Relaxed point defects in PbSnO3 (R-3)

Each is one defect in a periodic cell, named by the atoms that it adds and removes. Nearby atoms may have rearranged, and its site needn't be the most stable one. Unless it was free, the lattice is the bulk crystal's, which may come from another functional.

Sn in place of one Pb atom (O36Pb11Sn13, charge +2), loosely relaxed in r2SCAN+rVV10:
60
Lattice="-2.7174 -7.8444 6.4071 -8.1521 1.5689 6.4071 -8.1521 -1.5689 -6.4071" pbc="T T T"
Sn -8.15 -1.56 -5.959
Pb -8.138 -4.563 -2.273
O -10.154 -4.709 -1.143
O -12.598 -2.974 -1.126
O -4.435 -1.714 -1.134
O -7.177 -2.961 -1.05
O -9.865 -1.673 -1.003
Sn -10.883 -6.221 0.036
Sn -10.856 -3.134 0.023
Sn -5.439 -3.147 0.011
Sn -13.533 -1.569 0.027
Sn -2.748 -1.601 0.013
Sn -8.147 -1.571 0.144
O -9.125 -6.408 1.047
O -14.575 -3.003 1.054
O -14.396 0.017 1.147
O -3.453 0.005 1.067
O -11.833 -7.764 1.159
O -11.626 -4.694 1.162
O -6.151 -4.702 1.18
O -9.156 -3.021 1.209
O -3.702 -2.986 1.168
O -11.868 -1.733 1.198
O -6.376 -1.724 1.203
O -0.943 -1.648 1.152
O -8.851 0.026 1.304
Pb -8.136 -4.752 2.289
Pb -13.62 -4.674 2.283
Pb -10.937 -0.017 2.295
Pb -5.345 -0.021 2.272
Pb -8.303 -7.897 4.139
Pb -13.478 -7.887 4.155
Pb -10.875 -3.174 4.167
Pb -5.431 -3.143 4.152
O -15.535 -7.851 5.305
O -7.199 -6.166 5.295
O -12.611 -6.145 5.349
O -9.89 -4.857 5.344
O -4.435 -4.857 5.301
O -15.311 -4.812 5.26
O -12.828 -3.153 5.326
O -7.434 -3.152 5.262
O -9.884 -1.424 5.306
O -10.156 -7.861 5.394
O -18.192 -6.39 5.447
O -7.307 0.122 5.445
O -4.392 -7.846 5.451
Sn -16.251 -6.247 6.363
Sn -5.477 -6.239 6.392
Sn -8.158 -1.616 6.396
Sn -10.885 -6.278 6.452
Sn -13.586 -4.702 6.46
Sn -8.17 -4.721 6.454
O -14.604 -6.132 7.57
O -11.866 -4.88 7.647
O -6.42 -4.844 7.553
O -8.879 -3.121 7.575
O -9.17 -6.111 7.652
Pb -10.861 -3.092 8.682
Pb -10.873 -6.277 10.048

Sn in place of one Pb atom (O36Pb11Sn13, charge +1, atomic moments summing to 0.5 μB), loosely relaxed in r2SCAN+rVV10:
60
Lattice="-2.7174 -7.8444 6.4071 -8.1521 1.5689 6.4071 -8.1521 -1.5689 -6.4071" pbc="T T T"
Sn -8.156 -1.572 -5.957
Pb -8.161 -4.568 -2.277
O -10.151 -4.704 -1.112
O -12.615 -2.985 -1.064
O -7.19 -2.957 -1.069
O -4.431 -1.711 -1.118
O -9.886 -1.692 -1.015
Sn -5.453 -3.134 0.007
Sn -10.869 -6.229 0.06
Sn -10.864 -3.135 0.056
Sn -13.546 -1.581 0.101
Sn -8.159 -1.557 0.112
Sn -2.76 -1.593 0.08
O -9.106 -6.396 1.079
O -6.162 -4.709 1.14
O -14.568 -3.034 1.14
O -3.485 0.031 1.08
O -11.821 -7.76 1.178
O -11.608 -4.701 1.2
O -9.154 -2.997 1.214
O -3.738 -3.002 1.188
O -11.854 -1.719 1.235
O -6.416 -1.722 1.192
O -0.946 -1.651 1.23
O -14.401 0.028 1.2
O -8.868 0.065 1.222
Pb -13.611 -4.732 2.311
Pb -8.12 -4.729 2.288
Pb -10.877 0.045 2.309
Pb -5.432 -0.028 2.348
Pb -13.534 -7.926 4.138
Pb -8.27 -7.91 4.125
Pb -10.877 -3.11 4.159
Pb -5.414 -3.132 4.169
O -7.166 -6.147 5.231
O -9.861 -4.855 5.238
O -15.335 -4.832 5.242
O -10.17 -7.876 5.317
O -12.627 -6.148 5.271
O -4.424 -4.836 5.332
O -12.871 -3.124 5.262
O -7.428 -3.118 5.274
O -15.535 -7.873 5.359
O -9.899 -1.435 5.382
O -4.388 -7.878 5.508
O -18.165 -6.385 5.487
O -7.302 0.088 5.555
Sn -10.877 -6.265 6.347
Sn -16.251 -6.254 6.394
Sn -5.468 -6.258 6.379
Sn -13.593 -4.694 6.395
Sn -8.155 -4.725 6.402
Sn -8.163 -1.62 6.465
O -9.157 -6.132 7.535
O -11.834 -4.821 7.475
O -6.414 -4.843 7.521
O -14.576 -6.115 7.557
O -8.886 -3.169 7.58
Pb -10.888 -3.148 8.699
Pb -10.743 -6.28 9.944
